Relaxed structures: HfS2 on PtTeSe

In the stack, the two sheets are strained by up to about 3% to share a cell.

The stack (Hf13Pt12S26Se12Te12), relaxed in r2SCAN+rVV10:
75
Lattice="13.1805 0 0 6.5902 11.4146 0 0 0 22.9468" pbc="T T F"
Te 4.394 -0.001 6.985
Te 10.984 -0.001 6.985
Te 1.098 1.903 6.985
Te 7.689 1.902 6.984
Te 4.392 3.805 6.984
Te 10.985 3.807 6.984
Te 7.688 5.708 6.985
Te 14.278 5.708 6.982
Te 4.392 7.609 6.984
Te 10.985 7.61 6.983
Te 7.689 9.512 6.986
Te 14.28 9.511 6.983
Pt 0.001 0 8.423
Pt 3.294 1.901 8.42
Pt 9.887 1.903 8.419
Pt 6.589 3.805 8.417
Pt 13.18 3.805 8.42
Pt 9.886 5.709 8.419
Pt 16.474 5.707 8.419
Pt 6.59 7.611 8.421
Pt 13.181 7.61 8.42
Pt 9.885 9.512 8.421
Pt 16.477 9.511 8.42
Pt 13.181 11.413 8.418
Se 8.793 0 9.737
Se 5.493 1.897 9.733
Se 12.086 1.908 9.742
Se 2.195 3.803 9.743
Se 8.786 3.809 9.731
Se 5.485 5.706 9.738
Se 12.082 5.712 9.744
Se 8.783 7.611 9.743
Se 15.377 7.608 9.745
Se 12.086 9.508 9.743
Se 18.672 9.514 9.746
Se 8.788 11.411 9.746
S 11.461 0.751 13.084
S 1.829 1.635 13.078
S 5.378 2.517 13.094
S 8.928 3.384 13.095
S 12.479 4.264 13.081
S 16.028 5.149 13.082
S 6.399 6.025 13.089
S 9.944 6.9 13.082
S 13.488 7.78 13.079
S 17.039 8.66 13.078
S 7.409 9.536 13.077
S 10.953 10.417 13.08
S 14.499 11.292 13.091
Hf 0.31 0.17 14.507
Hf 3.858 1.048 14.508
Hf 7.407 1.926 14.512
Hf 10.956 2.805 14.509
Hf 14.504 3.681 14.508
Hf 4.872 4.56 14.51
Hf 8.421 5.438 14.51
Hf 11.969 6.317 14.508
Hf 15.518 7.194 14.507
Hf 5.886 8.072 14.507
Hf 9.435 8.951 14.507
Hf 12.984 9.828 14.509
Hf 16.533 10.706 14.509
S 5.883 0.462 15.936
S 9.436 1.34 15.935
S 12.984 2.217 15.936
S 3.35 3.098 15.935
S 6.901 3.976 15.938
S 10.451 4.852 15.936
S 13.996 5.731 15.934
S 4.365 6.611 15.935
S 7.917 7.487 15.934
S 11.463 8.365 15.936
S 15.011 9.241 15.935
S 18.561 10.12 15.935
S 8.928 11 15.935
